Relaxed structures: Fm-3m Ar(110) on C2/c Al2Ge2O7(11-1)

5 cells of Ar(110) on 2 of Al2Ge2O7(11-1), with [001] along [1-10]; the film is strained by +3.9% and +1.2% in the plane and −1.4% along its normal. The learned potential PET-MAD placed the film on the substrate, for up to three pairs of terminations. DFT then relaxed up to 6 Å on each side of the interface, with the rest of the substrate held and the rest of the film rigid, and the same atoms of each slab alone.

The interface (Al32Ar50Ge32O112), relaxed in r2SCAN+rVV10:
226
Lattice="5.2479 0 0 0.2088 18.9959 0 0 0 51.84" pbc="T T F"
O 1.19 3.184 6.704
O 4.859 8.17 6.701
O 3.918 12.682 6.704
O 2.339 17.668 6.701
O 4.293 0.907 6.815
O 1.774 10.405 6.815
O 3.156 5.636 6.896
O 0.637 15.133 6.896
Al 1.789 4.681 7.438
Al 4.518 14.179 7.438
Al 2.913 0.036 7.529
Ge 0.232 1.966 7.522
Al 0.394 9.534 7.529
Ge 2.96 11.463 7.522
Ge 4.325 6.751 7.559
Ge 1.805 16.249 7.559
O 0.491 5.766 8.161
O 3.22 15.264 8.161
O 1.514 1.031 8.51
O 4.482 2.93 8.548
O 4.243 10.529 8.51
O 1.962 12.428 8.548
O 0.998 8.814 8.952
O 3.726 18.312 8.952
O 3.697 7.374 9.082
O 1.178 16.872 9.082
O 2.066 4.198 9.184
O 4.794 13.696 9.184
Ge 2.282 8.072 9.747
Ge 5.011 17.57 9.747
Ge 3.557 3.519 9.859
Ge 1.038 13.017 9.859
Al 0.834 5.262 10.039
Al 3.562 14.76 10.039
Al 1.593 0.973 10.468
O 4.499 4.755 10.546
Al 4.322 10.471 10.468
O 1.98 14.252 10.546
O 1.528 6.794 10.691
O 4.256 16.292 10.691
O 3.089 2.079 10.775
O 2.835 9.399 10.781
O 0.569 11.577 10.775
O 0.315 18.897 10.781
O 0.485 2.108 11.501
O 0.144 9.383 11.521
O 3.214 11.606 11.501
O 2.872 18.881 11.521
O 1.669 4.67 11.722
O 4.397 14.168 11.722
Al 4.207 0.96 11.756
Al 1.687 10.458 11.756
O 3.87 6.946 12.06
O 1.351 16.443 12.06
Al 2.294 6.269 12.329
Al 5.022 15.767 12.329
Ge 0.917 3.382 12.681
Ge 4.918 8.135 12.692
Ge 3.645 12.88 12.681
Ge 2.399 17.633 12.692
O 4.631 3.981 13.258
O 1.143 7.334 13.257
O 2.111 13.479 13.258
O 3.871 16.832 13.257
O 4.276 0.72 13.474
O 1.757 10.218 13.474
O 1.949 2.745 13.881
O 4.678 12.243 13.881
O 2.563 5.629 14.098
O 4.323 8.982 14.097
O 5.292 15.127 14.098
O 1.803 18.48 14.097
Ge 0.06 0.083 14.674
Ge 4.036 4.828 14.663
Ge 2.789 9.581 14.674
Ge 1.516 14.326 14.663
Al 1.412 6.694 15.026
Al 4.14 16.192 15.026
O 5.083 6.018 15.295
O 2.564 15.515 15.295
Al 2.018 2.505 15.599
O 2.037 8.293 15.633
Al 4.747 12.003 15.599
O 4.765 17.791 15.633
O 0.492 1.388 15.786
O 3.22 10.886 15.786
O 3.554 3.612 15.859
O 1.034 13.11 15.859
O 3.109 1.361 16.503
O 0.59 10.859 16.503
O 0.923 3.585 16.576
O 3.652 13.083 16.576
O 2.107 6.179 16.73
O 4.835 15.676 16.73
Al 4.645 2.468 16.763
Al 2.125 11.966 16.763
O 4.308 8.454 17.067
O 1.788 17.952 17.067
Al 2.732 7.777 17.336
Al 0.212 17.275 17.336
Ge 2.627 0.145 17.699
Ge 1.355 4.891 17.688
Ge 0.108 9.643 17.699
Ge 4.083 14.389 17.688
O 5.069 5.489 18.266
O 1.58 8.843 18.264
O 2.549 14.987 18.266
O 4.309 18.34 18.264
O 4.714 2.228 18.482
O 2.194 11.726 18.482
O 2.387 4.253 18.888
O 5.115 13.751 18.888
O 2.032 0.993 19.104
O 3.001 7.137 19.106
O 4.76 10.49 19.104
O 0.481 16.635 19.106
Ge 0.498 1.591 19.682
Ge 4.473 6.336 19.67
Ge 3.227 11.089 19.682
Ge 1.954 15.834 19.67
Al 1.85 8.202 20.033
Al 4.578 17.7 20.033
O 0.273 7.526 20.302
O 3.002 17.024 20.302
O 4.975 0.325 20.635
Al 2.448 4.009 20.616
O 2.454 9.824 20.636
Al 5.177 13.505 20.615
O 3.993 5.096 20.849
O 1.474 14.594 20.849
O 0.929 2.862 20.867
O 3.659 12.36 20.865
O 3.577 2.889 21.576
O 1.306 5.075 21.59
O 1.058 12.385 21.578
O 4.035 14.572 21.587
O 2.606 7.697 21.681
O 5.332 17.194 21.68
O 2.15 0.223 21.787
O 4.876 9.718 21.784
Al 5.066 4.003 21.889
Al 2.548 13.499 21.887
Al 3.296 9.23 22.33
Al 0.779 18.726 22.326
Ge 3.09 1.454 22.482
Ge 0.567 10.947 22.481
Ge 1.841 6.418 22.614
Ge 4.565 15.915 22.611
O 4.576 0.789 23.184
O 2.048 10.279 23.192
O 0.426 7.124 23.278
O 3.144 16.614 23.271
O 3.106 5.686 23.448
O 0.581 15.192 23.452
O 2.087 2.05 23.736
O 4.789 11.544 23.717
O 5.125 3.957 23.849
O 2.606 13.463 23.846
O 3.64 8.72 24.204
O 1.12 18.217 24.202
Ge 1.17 3.023 24.836
Al 3.751 4.953 24.84
Ge 5.053 7.737 24.811
Ge 3.895 12.523 24.831
Al 1.234 14.452 24.836
Ge 2.532 17.232 24.804
Al 4.871 0.317 24.923
Al 2.353 9.811 24.935
O 3.71 18.352 25.445
O 2.385 4.045 25.549
O 0.982 8.851 25.464
O 5.123 13.532 25.539
O 0.216 1.809 25.663
O 4.543 6.311 25.673
O 2.933 11.317 25.657
O 2.02 15.811 25.675
Ar 3.512 9.004 27.931
Ar 3.239 1.763 28.22
Ar 3.42 13.384 28.388
Ar 3.53 17.051 28.503
Ar 3.339 5.451 28.57
Ar 0.863 11.199 29.561
Ar 0.673 0.058 30.133
Ar 0.72 3.696 30.099
Ar 0.813 7.572 30.067
Ar 0.876 15.258 30.161
Ar 3.499 10.011 31.915
Ar 3.372 2.314 32.049
Ar 3.439 6.179 32.103
Ar 3.512 13.747 32.071
Ar 3.534 17.537 32.083
Ar 0.748 0.505 33.834
Ar 0.79 4.304 33.834
Ar 0.831 8.104 33.834
Ar 0.873 11.903 33.834
Ar 0.915 15.702 33.834
Ar 3.393 2.405 35.638
Ar 3.434 6.204 35.638
Ar 3.476 10.003 35.638
Ar 3.518 13.802 35.638
Ar 3.56 17.602 35.638
Ar 0.748 0.505 37.442
Ar 0.79 4.304 37.442
Ar 0.831 8.104 37.442
Ar 0.873 11.903 37.442
Ar 0.915 15.702 37.442
Ar 3.393 2.405 39.246
Ar 3.434 6.204 39.246
Ar 3.476 10.003 39.246
Ar 3.518 13.802 39.246
Ar 3.56 17.602 39.246
Ar 0.733 0.492 41.209
Ar 0.775 4.291 41.209
Ar 0.817 8.09 41.209
Ar 0.858 11.889 41.209
Ar 0.9 15.688 41.209
Ar 3.357 2.385 43.115
Ar 3.399 6.184 43.115
Ar 3.44 9.983 43.115
Ar 3.482 13.783 43.115
Ar 3.524 17.582 43.115
Ar 0.713 0.494 44.946
Ar 0.755 4.293 44.946
Ar 0.797 8.093 44.946
Ar 0.839 11.892 44.946
Ar 0.88 15.691 44.946

The strained slab of Fm-3m Ar(110) alone (Ar50), relaxed in r2SCAN+rVV10:
50
Lattice="5.2479 0 0 0.2088 18.9959 0 0 0 30.24" pbc="T T F"
Ar 3.393 6.29 6.746
Ar 3.357 2.482 6.773
Ar 3.448 10.085 6.759
Ar 3.477 13.873 6.753
Ar 3.529 17.67 6.758
Ar 0.72 0.556 8.603
Ar 0.762 4.362 8.603
Ar 0.813 8.146 8.607
Ar 0.845 11.959 8.603
Ar 0.892 15.754 8.61
Ar 3.393 2.477 10.489
Ar 3.439 6.277 10.493
Ar 3.47 10.073 10.498
Ar 3.52 13.878 10.488
Ar 3.562 17.669 10.492
Ar 0.78 0.634 12.383
Ar 0.822 4.433 12.383
Ar 0.863 8.232 12.383
Ar 0.905 12.031 12.383
Ar 0.947 15.83 12.383
Ar 3.425 2.533 14.187
Ar 3.466 6.332 14.187
Ar 3.508 10.132 14.187
Ar 3.55 13.931 14.187
Ar 3.592 17.73 14.187
Ar 0.78 0.634 15.991
Ar 0.822 4.433 15.991
Ar 0.863 8.232 15.991
Ar 0.905 12.031 15.991
Ar 0.947 15.83 15.991
Ar 3.425 2.533 17.795
Ar 3.466 6.332 17.795
Ar 3.508 10.132 17.795
Ar 3.55 13.931 17.795
Ar 3.592 17.73 17.795
Ar 0.765 0.62 19.757
Ar 0.807 4.419 19.757
Ar 0.849 8.219 19.757
Ar 0.89 12.018 19.757
Ar 0.932 15.817 19.757
Ar 3.389 2.514 21.663
Ar 3.43 6.313 21.663
Ar 3.472 10.112 21.663
Ar 3.514 13.911 21.663
Ar 3.556 17.71 21.663
Ar 0.745 0.623 23.494
Ar 0.787 4.422 23.494
Ar 0.829 8.221 23.494
Ar 0.871 12.02 23.494
Ar 0.912 15.819 23.494
